Relaxed structures from a DFT study of interstitial H at the metastable form of the coincidence interface of tetragonal MoSi2(110) with O-terminated α-quartz SiO2(0001)

They can include metastable forms and reference structures, such as a clean host or a free molecule. Learned potentials proposed many of the starting structures, and made any amorphous part.

A slab (HMo47O84Si129, net moment 3.6 μB), relaxed in r2SCAN with the first 48 atoms held:
261
Lattice="13.5521 0 0 6.7438 11.755 0 0 0 35.91" pbc="T T F"
Si 11.629 4.915 14.984
Si 16.412 6.561 15.229
Si 6.897 3.696 15.343
Si 12.889 10.057 15.307
Si 10.749 0.169 15.443
Si 2.037 1.526 15.464
O 11.441 3.391 15.498
Si 7.869 8.209 15.552
O 16.243 5.187 16.089
O 13.506 8.804 16.125
O 2.252 0.127 16.235
O 16.265 7.817 16.206
O 7.321 2.45 16.288
O 6.627 4.956 16.338
O 11.479 5.898 16.261
O 17.121 10.687 16.451
O 12.354 11.065 16.483
O 11.217 1.247 16.599
O 8.364 7.029 16.608
O 7.086 9.258 16.568
O 1.825 2.641 16.655
Si 11.406 2.902 17.094
Si 16.162 5.183 17.779
Si 13.852 8.949 17.808
Si 11.579 5.293 17.901
Si 15.999 10.393 17.863
Si 7.041 2.45 17.971
Si 7.023 5.032 18.02
Si 9.335 6.453 18.048
Si 6.999 10.368 17.986
Si 11.564 10.442 18.001
Si 2.583 2.683 18.193
Mo 13.804 3.891 18.23
Mo 16.165 7.792 18.203
Mo 9.335 11.605 18.162
Mo 18.325 11.553 18.248
Mo 4.813 3.811 18.348
Mo 9.316 3.824 18.268
Si 13.864 6.447 18.31
Mo 7.016 7.773 18.266
Mo 11.55 7.816 18.341
Mo 13.792 11.643 18.301
Si 9.194 1.23 18.445
Si 4.851 1.255 18.372
Si 4.839 6.353 18.38
Si 9.421 9.106 18.389
Si 18.327 9.046 18.489
Si 13.203 1.589 18.633
O 3.874 2.513 6.5
O 10.236 9.239 6.722
O 4.839 1.277 6.779
O 8.735 5.087 6.786
O 5.332 7.553 6.796
O 12.907 1.067 6.86
O 15.029 11.204 6.994
O 15.059 5.228 7.105
O 7.736 10.998 7.83
Si 4.48 2.308 7.987
O 8.229 6.042 7.986
O 17.542 9.39 7.967
Si 13.521 0.512 8.24
Si 9.96 9.832 8.201
O 15.643 4.261 8.255
Si 9.051 4.68 8.318
Si 5.044 8.122 8.28
O 9.098 11.273 8.269
O 16.186 9.05 8.383
Si 15.354 10.523 8.403
O 5.633 3.259 8.569
Si 14.589 5.442 8.642
O 10.537 4.72 8.891
O 6.377 8.697 8.984
O 9.105 8.716 9.006
O 11.325 10.265 8.961
O 12.279 0.006 9.149
O 14.403 1.549 9.116
O 8.247 3.498 9.056
O 13.101 5.118 9.102
O 3.601 1.773 9.209
O 14.003 10.101 9.204
O 4.312 7.109 9.308
O 16.298 11.526 9.263
O 15.155 6.667 9.515
Si 6.76 3.431 9.706
Si 7.731 8.614 9.849
Si 11.732 4.974 9.938
Si 2.191 1.686 9.991
Si 12.584 10.152 9.962
Si 17.696 11.651 10.051
Si 16.591 6.888 10.26
O 6.504 4.806 10.513
O 7.72 7.203 10.639
O 6.718 2.168 10.704
O 2.067 3.099 10.771
O 11.419 6.328 10.764
O 12.42 8.803 10.838
O 10.794 1.25 10.924
O 11.861 3.713 10.942
O 7.771 9.833 10.924
O 3.319 5.497 11.05
O 17.888 10.366 11.033
O 12.561 11.43 10.965
O 2.283 0.478 11.073
O 16.436 8.123 11.304
Si 7.166 5.938 11.453
Si 6.374 0.978 11.726
Si 11.921 7.545 11.7
Si 11.227 2.506 11.811
Si 2.563 4.262 11.754
Si 8.367 10.994 11.862
Si 17.18 9.345 12.06
O 8.472 5.3 12.175
O 14.733 4.815 12.39
O 7.761 0.606 12.496
O 6.013 6.391 12.492
O 9.907 3.073 12.573
O 13.175 7.022 12.581
O 10.683 8.017 12.655
O 7.104 11.535 12.724
O 5.235 1.491 12.769
O 3.618 3.659 12.814
O 9.529 10.409 12.84
O 12.352 1.99 12.864
O 16.079 10.187 12.913
O 18.322 8.712 13.035
Si 9.235 4.38 13.247
Si 14.056 5.914 13.349
Si 5.428 7.359 13.64
Si 15.215 11.386 13.56
Si 13.136 0.827 13.657
Si 4.444 2.579 13.665
Si 10.251 9.217 13.651
O 10.439 5.234 13.931
O 15.244 6.666 14.124
O 13.087 5.095 14.349
O 8.138 3.956 14.356
O 11.607 9.699 14.395
O 9.471 0.507 14.526
O 4.319 6.571 14.508
O 14.038 10.762 14.459
O 18.806 11.71 14.535
O 14.227 1.551 14.611
O 3.371 1.828 14.618
O 5.53 3.379 14.559
O 6.722 7.722 14.56
O 9.173 8.721 14.78
Mo 1.442 1.856 20.423
Si 8.219 3.176 20.433
Si 10.45 4.474 20.379
Si 14.953 4.501 20.423
Si 14.997 7.119 20.444
Si 12.707 8.432 20.436
Si 8.194 11.011 20.418
Si 12.713 10.994 20.431
Si 17.192 11.009 20.416
Si 3.674 0.538 20.474
Si 8.175 0.526 20.536
Mo 10.477 1.846 20.519
Mo 5.932 1.86 20.545
Si 3.692 3.2 20.492
Si 12.69 3.278 20.451
Si 5.945 4.451 20.457
Mo 3.68 5.804 20.536
Mo 8.198 5.8 20.471
Mo 12.716 5.816 20.49
Si 5.955 7.088 20.501
Si 10.464 7.106 20.464
Si 8.158 8.385 20.46
Si 17.177 8.395 20.546
Mo 5.942 9.704 20.541
Mo 14.97 9.704 20.538
Si 12.713 0.451 20.6
Mo 10.43 9.722 20.553
Si 4.828 1.218 22.727
Si 9.358 1.225 22.72
Si 13.863 1.237 22.743
Si 2.539 2.522 22.721
Mo 9.336 3.823 22.742
Mo 13.846 3.824 22.725
Si 7.081 5.135 22.716
Si 11.59 5.146 22.728
Si 16.099 5.138 22.747
Si 4.793 6.429 22.729
Si 9.305 6.426 22.693
Si 13.826 6.452 22.708
Mo 11.58 7.754 22.741
Si 9.319 9.057 22.727
Si 13.846 9.067 22.725
Si 18.363 9.056 22.743
Si 16.077 10.352 22.738
Si 7.072 2.519 22.752
Si 11.583 2.527 22.768
Mo 4.809 3.824 22.757
Mo 7.058 7.741 22.765
Mo 16.097 7.742 22.773
Si 7.058 10.345 22.765
Si 11.579 10.361 22.762
Mo 9.291 11.684 22.753
Mo 13.826 11.671 22.781
Mo 18.343 11.666 22.773
Si 10.452 7.111 24.922
Si 3.668 0.541 24.981
Si 8.205 0.582 25.017
Si 12.698 0.55 25.02
Mo 1.423 1.879 24.993
Mo 5.939 1.874 25.021
Mo 10.471 1.892 25.045
Si 3.685 3.174 25.037
Si 8.216 3.192 25
Si 5.913 4.454 24.998
Si 10.455 4.487 25.023
Si 14.959 4.493 25.003
Mo 3.675 5.776 24.992
Mo 8.199 5.776 24.997
Mo 12.709 5.811 24.979
Si 5.943 7.077 25.024
Si 14.974 7.136 25.016
Si 8.178 8.372 25.023
Si 12.734 8.432 25.043
Si 17.234 8.408 24.992
Mo 5.931 9.693 24.999
Mo 10.427 9.701 24.98
Mo 14.967 9.722 25.007
Si 8.168 11.002 25.026
Si 17.216 11.01 25.039
Si 12.687 3.193 25.096
Si 12.709 11.002 25.066
Si 13.752 1.403 27.142
Si 4.745 1.099 27.225
Si 2.557 2.331 27.234
Si 7.107 2.549 27.237
Mo 13.876 3.905 27.215
Si 6.99 5.053 27.197
Si 9.416 6.465 27.191
Mo 7.079 7.618 27.233
Mo 11.583 7.779 27.18
Mo 16.129 7.798 27.186
Mo 9.221 11.599 27.198
Mo 13.798 11.709 27.244
Mo 18.355 11.69 27.219
Si 9.376 1.195 27.293
Mo 4.781 3.757 27.274
Mo 9.351 3.878 27.258
Si 11.667 5.175 27.256
Si 16.137 5.299 27.252
Si 4.773 6.415 27.254
Si 13.903 6.472 27.277
Si 9.348 9.024 27.269
Si 18.389 9.002 27.267
Si 7.031 10.115 27.27
Si 11.474 10.346 27.305
Si 16.053 10.394 27.269
Mo 13.798 9.124 27.631
Mo 11.509 2.574 27.716
H 10.216 3.253 28.845
Si 7.097 11.728 28.931
Si 2.466 3.79 28.971
Si 8.147 5.868 29.043
Si 5.86 1.914 29.102
Si 12.736 7.241 29.32
Si 14.97 7.747 29.4

A slab (HMo47O84Si129, net moment 3.6 μB), relaxed in r2SCAN with the first 48 atoms held:
261
Lattice="13.5521 0 0 6.7438 11.755 0 0 0 35.91" pbc="T T F"
Si 11.629 4.915 14.984
Si 16.412 6.561 15.229
Si 6.897 3.696 15.343
Si 12.889 10.057 15.307
Si 10.749 0.169 15.443
Si 2.037 1.526 15.464
O 11.441 3.391 15.498
Si 7.869 8.209 15.552
O 16.243 5.187 16.089
O 13.506 8.804 16.125
O 2.252 0.127 16.235
O 16.265 7.817 16.206
O 7.321 2.45 16.288
O 6.627 4.956 16.338
O 11.479 5.898 16.261
O 17.121 10.687 16.451
O 12.354 11.065 16.483
O 11.217 1.247 16.599
O 8.364 7.029 16.608
O 7.086 9.258 16.568
O 1.825 2.641 16.655
Si 11.406 2.902 17.094
Si 16.162 5.183 17.779
Si 13.852 8.949 17.808
Si 11.579 5.293 17.901
Si 15.999 10.393 17.863
Si 7.041 2.45 17.971
Si 7.023 5.032 18.02
Si 9.335 6.453 18.048
Si 6.999 10.368 17.986
Si 11.564 10.442 18.001
Si 2.583 2.683 18.193
Mo 13.804 3.891 18.23
Mo 16.165 7.792 18.203
Mo 9.335 11.605 18.162
Mo 18.325 11.553 18.248
Mo 4.813 3.811 18.348
Mo 9.316 3.824 18.268
Si 13.864 6.447 18.31
Mo 7.016 7.773 18.266
Mo 11.55 7.816 18.341
Mo 13.792 11.643 18.301
Si 9.194 1.23 18.445
Si 4.851 1.255 18.372
Si 4.839 6.353 18.38
Si 9.421 9.106 18.389
Si 18.327 9.046 18.489
Si 13.203 1.589 18.633
O 3.875 2.508 6.5
O 10.236 9.241 6.722
O 4.839 1.272 6.782
O 8.738 5.085 6.782
O 5.33 7.556 6.795
O 12.907 1.069 6.86
O 15.031 11.207 6.995
O 15.057 5.228 7.105
O 7.734 10.999 7.83
Si 4.479 2.306 7.988
O 8.232 6.044 7.979
O 17.541 9.392 7.969
Si 13.519 0.513 8.24
Si 9.959 9.834 8.201
O 15.642 4.261 8.254
Si 9.051 4.681 8.316
Si 5.044 8.124 8.28
O 9.097 11.274 8.269
O 16.185 9.05 8.381
Si 15.353 10.524 8.404
O 5.632 3.258 8.568
Si 14.589 5.442 8.642
O 10.536 4.722 8.892
O 6.376 8.698 8.985
O 9.103 8.717 9.005
O 11.323 10.266 8.962
O 12.276 0.008 9.148
O 14.401 1.549 9.118
O 8.246 3.5 9.054
O 13.101 5.117 9.103
O 3.599 1.775 9.211
O 14.002 10.099 9.202
O 4.311 7.109 9.307
O 16.295 11.525 9.267
O 15.155 6.667 9.515
Si 6.759 3.432 9.705
Si 7.73 8.614 9.849
Si 11.731 4.974 9.939
Si 2.189 1.687 9.992
Si 12.583 10.153 9.962
Si 17.695 11.651 10.052
Si 16.591 6.887 10.26
O 6.503 4.808 10.512
O 7.721 7.202 10.637
O 6.719 2.17 10.704
O 2.065 3.099 10.773
O 11.419 6.328 10.764
O 12.418 8.805 10.84
O 10.793 1.248 10.926
O 11.86 3.713 10.942
O 7.772 9.832 10.925
O 3.32 5.497 11.049
O 17.89 10.365 11.033
O 12.562 11.432 10.963
O 2.283 0.478 11.073
O 16.437 8.122 11.304
Si 7.166 5.938 11.452
Si 6.374 0.979 11.725
Si 11.921 7.546 11.701
Si 11.226 2.506 11.812
Si 2.562 4.263 11.755
Si 8.366 10.994 11.862
Si 17.18 9.345 12.06
O 8.471 5.299 12.175
O 14.733 4.818 12.389
O 7.761 0.606 12.497
O 6.014 6.393 12.492
O 9.906 3.072 12.573
O 13.175 7.024 12.581
O 10.682 8.016 12.655
O 7.103 11.534 12.724
O 5.235 1.492 12.768
O 3.617 3.659 12.815
O 9.529 10.409 12.84
O 12.352 1.99 12.864
O 16.079 10.188 12.912
O 18.322 8.713 13.036
Si 9.235 4.38 13.247
Si 14.055 5.915 13.349
Si 5.428 7.359 13.64
Si 15.215 11.386 13.56
Si 13.136 0.826 13.657
Si 4.444 2.58 13.665
Si 10.251 9.217 13.651
O 10.439 5.234 13.931
O 15.244 6.667 14.124
O 13.086 5.095 14.348
O 8.138 3.957 14.356
O 11.607 9.699 14.395
O 9.471 0.506 14.526
O 4.319 6.571 14.507
O 14.037 10.762 14.459
O 18.806 11.709 14.536
O 14.227 1.551 14.611
O 3.371 1.828 14.618
O 5.53 3.379 14.559
O 6.721 7.721 14.56
O 9.173 8.722 14.78
Mo 1.442 1.856 20.424
Si 8.218 3.175 20.433
Si 10.45 4.474 20.377
Si 14.954 4.502 20.422
Si 14.996 7.119 20.445
Si 12.707 8.432 20.437
Si 8.194 11.011 20.418
Si 12.713 10.995 20.432
Si 17.192 11.009 20.417
Si 3.674 0.538 20.473
Si 8.175 0.525 20.536
Mo 10.477 1.846 20.519
Mo 5.932 1.861 20.545
Si 3.692 3.2 20.492
Si 12.69 3.278 20.451
Si 5.945 4.451 20.456
Mo 3.679 5.804 20.536
Mo 8.198 5.799 20.47
Mo 12.717 5.816 20.491
Si 5.954 7.088 20.5
Si 10.465 7.106 20.464
Si 8.157 8.385 20.458
Si 17.176 8.394 20.545
Mo 5.941 9.704 20.541
Mo 14.97 9.704 20.541
Si 12.712 0.451 20.599
Mo 10.431 9.722 20.552
Si 4.829 1.218 22.725
Si 9.358 1.226 22.715
Si 13.864 1.235 22.742
Si 2.539 2.523 22.72
Mo 9.338 3.822 22.743
Mo 13.844 3.823 22.727
Si 7.08 5.136 22.713
Si 11.588 5.147 22.723
Si 16.098 5.14 22.747
Si 4.791 6.429 22.731
Si 9.306 6.427 22.692
Si 13.823 6.453 22.715
Mo 11.579 7.754 22.74
Si 9.319 9.056 22.721
Si 13.845 9.068 22.726
Si 18.361 9.054 22.741
Si 16.076 10.353 22.743
Si 7.073 2.518 22.756
Si 11.583 2.526 22.77
Mo 4.808 3.825 22.759
Mo 7.056 7.741 22.761
Mo 16.096 7.742 22.774
Si 7.058 10.344 22.763
Si 11.581 10.36 22.762
Mo 9.292 11.684 22.753
Mo 13.828 11.673 22.784
Mo 18.343 11.668 22.774
Si 10.456 7.111 24.923
Si 3.671 0.542 24.982
Si 12.704 0.545 25.03
Si 8.208 0.587 25.039
Mo 1.425 1.877 24.993
Mo 5.937 1.87 25.022
Si 3.686 3.177 25.037
Si 8.219 3.193 24.998
Si 5.913 4.455 24.997
Si 10.456 4.497 25.02
Si 14.96 4.498 25.007
Mo 3.671 5.78 24.998
Mo 8.193 5.787 24.985
Mo 12.704 5.811 24.981
Si 5.941 7.075 25.024
Si 14.972 7.145 25.012
Si 8.181 8.37 25.015
Si 17.229 8.409 24.993
Mo 5.932 9.689 24.993
Mo 10.428 9.704 24.975
Mo 14.964 9.726 25.01
Si 8.171 11.002 25.02
Si 17.222 11.013 25.031
Mo 10.477 1.883 25.063
Si 12.703 3.204 25.075
Si 12.734 8.436 25.057
Si 12.715 11.007 25.066
Si 13.789 1.398 27.15
Si 4.753 1.093 27.241
Si 2.574 2.336 27.233
Si 7.102 2.545 27.229
Mo 9.355 3.864 27.205
Mo 13.884 3.913 27.213
Si 7.018 5.034 27.181
Si 9.418 6.456 27.174
Si 13.895 6.482 27.233
Mo 7.087 7.616 27.228
Mo 11.586 7.78 27.181
Mo 16.127 7.812 27.206
Si 7.047 10.111 27.24
Si 16.086 10.395 27.209
Mo 9.218 11.598 27.199
Mo 18.372 11.661 27.235
Mo 4.792 3.759 27.273
Si 11.645 5.176 27.333
Si 16.147 5.315 27.279
Si 4.78 6.417 27.265
Si 9.351 9.018 27.263
Si 18.404 8.991 27.264
Si 11.471 10.33 27.256
Mo 13.798 11.704 27.284
Si 9.376 1.224 27.446
Mo 11.543 2.563 27.518
Mo 13.815 9.139 27.748
H 13.93 10.629 28.849
Si 7.087 11.704 28.925
Si 2.473 3.789 28.979
Si 8.15 5.862 29.033
Si 5.836 1.966 29.117
Si 12.718 7.116 29.313
Si 14.976 7.629 29.404

A slab (HMo47O84Si129, net moment 4.3 μB), relaxed in r2SCAN with the first 48 atoms held:
261
Lattice="13.5521 0 0 6.7438 11.755 0 0 0 35.91" pbc="T T F"
Si 11.629 4.915 14.984
Si 16.412 6.561 15.229
Si 6.897 3.696 15.343
Si 12.889 10.057 15.307
Si 10.749 0.169 15.443
Si 2.037 1.526 15.464
O 11.441 3.391 15.498
Si 7.869 8.209 15.552
O 16.243 5.187 16.089
O 13.506 8.804 16.125
O 2.252 0.127 16.235
O 16.265 7.817 16.206
O 7.321 2.45 16.288
O 6.627 4.956 16.338
O 11.479 5.898 16.261
O 17.121 10.687 16.451
O 12.354 11.065 16.483
O 11.217 1.247 16.599
O 8.364 7.029 16.608
O 7.086 9.258 16.568
O 1.825 2.641 16.655
Si 11.406 2.902 17.094
Si 16.162 5.183 17.779
Si 13.852 8.949 17.808
Si 11.579 5.293 17.901
Si 15.999 10.393 17.863
Si 7.041 2.45 17.971
Si 7.023 5.032 18.02
Si 9.335 6.453 18.048
Si 6.999 10.368 17.986
Si 11.564 10.442 18.001
Si 2.583 2.683 18.193
Mo 13.804 3.891 18.23
Mo 16.165 7.792 18.203
Mo 9.335 11.605 18.162
Mo 18.325 11.553 18.248
Mo 4.813 3.811 18.348
Mo 9.316 3.824 18.268
Si 13.864 6.447 18.31
Mo 7.016 7.773 18.266
Mo 11.55 7.816 18.341
Mo 13.792 11.643 18.301
Si 9.194 1.23 18.445
Si 4.851 1.255 18.372
Si 4.839 6.353 18.38
Si 9.421 9.106 18.389
Si 18.327 9.046 18.489
Si 13.203 1.589 18.633
O 3.878 2.504 6.5
O 10.237 9.24 6.722
O 4.842 1.269 6.784
O 8.738 5.081 6.781
O 5.329 7.556 6.795
O 12.908 1.067 6.859
O 15.032 11.206 6.994
O 15.057 5.229 7.105
O 7.735 10.998 7.83
Si 4.481 2.305 7.989
O 8.231 6.041 7.978
O 17.542 9.392 7.97
Si 13.52 0.512 8.24
Si 9.96 9.834 8.201
O 15.642 4.262 8.254
Si 9.052 4.679 8.316
Si 5.044 8.123 8.28
O 9.097 11.274 8.268
O 16.185 9.051 8.382
Si 15.354 10.524 8.404
O 5.633 3.259 8.568
Si 14.589 5.442 8.642
O 10.537 4.721 8.891
O 6.377 8.698 8.984
O 9.104 8.717 9.005
O 11.324 10.267 8.962
O 12.277 0.007 9.148
O 14.402 1.549 9.117
O 8.247 3.499 9.056
O 13.101 5.119 9.102
O 3.6 1.775 9.211
O 14.002 10.101 9.203
O 4.312 7.109 9.308
O 16.296 11.526 9.266
O 15.155 6.667 9.515
Si 6.76 3.431 9.705
Si 7.731 8.614 9.849
Si 11.731 4.974 9.939
Si 2.19 1.686 9.991
Si 12.584 10.153 9.962
Si 17.696 11.651 10.052
Si 16.591 6.887 10.26
O 6.504 4.806 10.513
O 7.721 7.202 10.637
O 6.718 2.169 10.703
O 2.065 3.098 10.774
O 11.419 6.327 10.765
O 12.419 8.804 10.838
O 10.794 1.248 10.926
O 11.861 3.713 10.941
O 7.771 9.831 10.925
O 3.319 5.496 11.049
O 17.889 10.365 11.032
O 12.562 11.43 10.965
O 2.283 0.476 11.072
O 16.437 8.122 11.304
Si 7.165 5.938 11.452
Si 6.374 0.979 11.725
Si 11.92 7.546 11.7
Si 11.227 2.506 11.812
Si 2.562 4.263 11.755
Si 8.366 10.994 11.862
Si 17.18 9.345 12.06
O 8.471 5.3 12.175
O 14.732 4.818 12.388
O 7.761 0.607 12.498
O 6.013 6.393 12.491
O 9.906 3.073 12.573
O 13.175 7.024 12.582
O 10.682 8.018 12.654
O 7.103 11.535 12.723
O 5.234 1.493 12.767
O 3.616 3.66 12.815
O 9.528 10.409 12.841
O 12.352 1.991 12.865
O 16.079 10.188 12.911
O 18.321 8.713 13.036
Si 9.235 4.38 13.247
Si 14.055 5.915 13.349
Si 5.428 7.359 13.64
Si 15.215 11.387 13.56
Si 13.136 0.827 13.657
Si 4.444 2.58 13.665
Si 10.251 9.217 13.651
O 10.439 5.234 13.93
O 15.244 6.667 14.124
O 13.087 5.095 14.348
O 8.139 3.957 14.357
O 11.606 9.699 14.395
O 9.471 0.506 14.526
O 4.319 6.571 14.508
O 14.038 10.762 14.459
O 18.806 11.71 14.535
O 14.227 1.551 14.611
O 3.371 1.828 14.618
O 5.531 3.379 14.558
O 6.721 7.722 14.56
O 9.173 8.722 14.78
Mo 1.441 1.856 20.424
Si 8.218 3.176 20.431
Si 10.45 4.475 20.378
Si 14.954 4.501 20.424
Si 14.997 7.119 20.445
Si 12.708 8.432 20.437
Si 8.193 11.011 20.419
Si 12.713 10.994 20.43
Si 17.193 11.009 20.419
Si 3.674 0.537 20.473
Si 8.177 0.525 20.535
Mo 10.477 1.846 20.518
Mo 5.932 1.86 20.542
Si 3.691 3.2 20.492
Si 12.691 3.279 20.452
Si 5.945 4.452 20.456
Mo 3.679 5.805 20.536
Mo 8.198 5.801 20.467
Mo 12.717 5.816 20.49
Si 5.954 7.089 20.502
Si 10.465 7.106 20.464
Si 8.157 8.386 20.46
Si 17.177 8.395 20.548
Mo 5.941 9.704 20.543
Mo 14.971 9.704 20.54
Si 12.713 0.452 20.603
Mo 10.43 9.722 20.552
Si 4.828 1.217 22.722
Si 9.36 1.225 22.721
Si 13.861 1.236 22.749
Si 2.537 2.522 22.722
Si 7.073 2.519 22.747
Mo 9.337 3.825 22.735
Mo 13.847 3.824 22.726
Si 7.081 5.136 22.71
Si 11.591 5.146 22.727
Si 16.098 5.138 22.748
Si 4.792 6.43 22.731
Si 9.306 6.426 22.689
Si 13.826 6.451 22.712
Mo 11.582 7.754 22.738
Si 9.319 9.057 22.727
Si 13.849 9.067 22.728
Si 18.362 9.057 22.75
Si 16.078 10.352 22.742
Si 11.586 2.527 22.766
Mo 4.808 3.824 22.754
Mo 7.057 7.742 22.765
Mo 16.098 7.742 22.776
Si 7.055 10.345 22.77
Si 11.58 10.359 22.76
Mo 9.289 11.683 22.753
Mo 13.828 11.67 22.778
Mo 18.343 11.667 22.777
Si 10.456 7.108 24.917
Si 3.673 0.539 24.972
Si 12.698 0.549 25.042
Si 8.206 0.58 25.009
Mo 1.421 1.875 24.998
Mo 5.937 1.872 25.008
Mo 10.475 1.889 25.033
Si 3.684 3.175 25.033
Si 8.218 3.191 24.988
Si 5.913 4.454 24.991
Si 10.462 4.486 25.015
Si 14.954 4.492 25.008
Mo 3.675 5.775 24.992
Mo 8.196 5.779 24.985
Mo 12.709 5.813 24.98
Si 5.943 7.074 25.024
Si 14.975 7.135 25.019
Si 8.181 8.368 25.023
Si 12.738 8.427 25.046
Si 17.235 8.408 24.997
Mo 5.93 9.692 25.011
Mo 10.431 9.698 24.975
Mo 14.972 9.724 25.015
Si 8.169 10.997 25.027
Si 12.686 3.194 25.102
Si 12.712 11.001 25.061
Si 17.223 11.009 25.058
Si 4.753 1.096 27.219
Si 13.783 1.385 27.169
Si 2.571 2.332 27.221
Si 7.092 2.554 27.219
Mo 9.362 3.865 27.211
Mo 13.88 3.901 27.221
Si 7.009 5.035 27.179
Si 9.416 6.456 27.166
Mo 7.087 7.607 27.234
Mo 11.583 7.773 27.18
Mo 16.128 7.798 27.19
Mo 9.242 11.592 27.188
Mo 13.794 11.71 27.237
Si 9.336 1.264 27.253
Mo 4.784 3.758 27.267
Si 11.642 5.159 27.29
Si 16.142 5.301 27.259
Si 4.78 6.415 27.258
Si 13.896 6.466 27.276
Si 9.361 9.018 27.264
Si 18.385 9.001 27.279
Si 7.049 10.095 27.284
Si 11.488 10.341 27.291
Si 16.047 10.407 27.299
Mo 18.349 11.695 27.275
Mo 13.802 9.118 27.637
Mo 11.54 2.544 27.735
H 11.282 1.037 28.779
Si 7.216 11.685 28.947
Si 2.472 3.777 28.969
Si 8.171 5.834 29.026
Si 5.867 1.91 29.095
Si 12.737 7.242 29.325
Si 14.971 7.742 29.403
